Relaxed surfaces of BaCu11Al2 (Ibam)

Miller indices refer to the conventional cell with roughly a = 8.3 Å, b = 8.3 Å, c = 11.7 Å. A slab's termination, or an adsorbate's site, needn't be the most stable one. Unless it was free, the lattice is the bulk crystal's, which may come from another functional.

A (001) slab with Ba5Cu11 beyond the crystal's formula (Al14Ba12Cu88), relaxed in r2SCAN:
114
Lattice="8.3731 0 0 0 16.5018 0 0 0 27.5142" pbc="T T F"
Ba 0.025 0.028 7.855
Ba 4.205 4.14 7.865
Ba 4.219 12.356 7.869
Ba 8.315 8.228 7.955
Cu 3.295 0.885 8.845
Cu 7.475 3.257 8.846
Cu 5.131 15.603 8.845
Cu 0.919 5.041 8.86
Cu 5.176 7.332 8.882
Cu 3.346 9.13 8.88
Cu 7.5 11.469 8.857
Cu 0.963 13.259 8.852
Cu 5.708 1.487 9.46
Cu 1.515 2.663 9.474
Cu 2.729 6.777 9.494
Cu 5.729 9.722 9.502
Cu 1.548 10.884 9.478
Cu 6.911 13.846 9.475
Cu 2.722 15.011 9.473
Cu 6.871 5.65 9.565
Al 1.763 0.545 10.806
Cu 7.87 1.701 10.808
Cu 3.676 2.443 10.809
Al 5.93 3.576 10.815
Al 2.456 4.661 10.815
Cu 4.724 5.801 10.822
Cu 0.56 6.576 10.821
Al 1.806 8.792 10.819
Cu 7.88 9.936 10.828
Cu 3.705 10.677 10.845
Al 5.965 11.825 10.821
Al 2.494 12.894 10.83
Cu 4.743 14.032 10.809
Cu 0.555 14.823 10.801
Al 6.663 15.969 10.799
Cu 8.368 4.159 10.922
Cu 4.339 8.222 10.912
Cu 0.051 12.369 10.915
Cu 4.219 16.496 10.913
Cu 5.718 1.48 12.184
Cu 1.521 2.656 12.178
Cu 6.831 5.637 12.155
Cu 2.709 6.775 12.166
Cu 5.705 9.757 12.211
Cu 1.56 10.888 12.225
Cu 6.895 13.859 12.158
Cu 2.71 15.014 12.168
Cu 3.223 0.933 12.934
Cu 7.414 3.19 12.942
Cu 0.968 5.088 12.944
Cu 3.27 9.166 12.916
Cu 7.423 11.446 12.935
Cu 1.032 13.32 12.934
Cu 5.186 15.539 12.947
Cu 5.117 7.261 12.977
Ba 0.005 0.014 13.748
Ba 8.303 8.237 13.669
Ba 4.181 4.111 13.766
Ba 4.256 12.39 13.845
Cu 7.443 13.366 14.537
Cu 5.146 0.935 14.573
Cu 0.963 3.192 14.58
Cu 7.373 5.088 14.567
Cu 3.155 7.308 14.581
Cu 5.136 9.181 14.579
Cu 0.917 11.461 14.598
Cu 3.218 15.539 14.57
Cu 2.665 1.469 15.336
Cu 6.842 2.646 15.33
Cu 1.476 5.613 15.346
Cu 2.626 9.74 15.289
Cu 6.855 10.87 15.303
Cu 1.477 13.853 15.348
Cu 5.664 6.768 15.356
Cu 5.728 14.99 15.36
Cu 8.34 4.131 16.601
Cu 4.136 8.258 16.599
Cu 8.221 12.405 16.602
Cu 4.192 16.468 16.592
Al 6.63 0.549 16.699
Cu 0.51 1.682 16.705
Cu 4.69 2.424 16.706
Al 2.424 3.58 16.708
Al 5.897 4.658 16.715
Cu 3.632 5.804 16.713
Cu 7.817 6.595 16.705
Al 1.692 7.733 16.685
Al 6.594 8.802 16.693
Cu 0.482 9.95 16.67
Cu 4.68 10.691 16.686
Al 2.38 11.835 16.695
Cu 3.627 14.051 16.693
Cu 7.836 14.826 16.692
Al 1.731 15.966 16.699
Cu 5.689 14.977 17.95
Cu 2.672 1.462 18.04
Cu 1.465 5.616 18.041
Cu 5.649 6.781 18.039
Cu 2.639 9.744 18.037
Cu 6.831 10.905 18.012
Cu 1.458 13.85 18.02
Cu 6.852 2.638 18.054
Cu 0.84 11.497 18.634
Cu 7.384 13.295 18.633
Cu 5.084 0.868 18.668
Cu 0.892 3.24 18.669
Cu 7.429 5.024 18.67
Cu 3.224 7.368 18.662
Cu 5.06 9.158 18.657
Cu 3.268 15.586 18.654
Ba 8.34 8.271 19.645
Ba 4.245 12.399 19.559
Ba 8.355 16.487 19.649
Ba 4.161 4.098 19.659
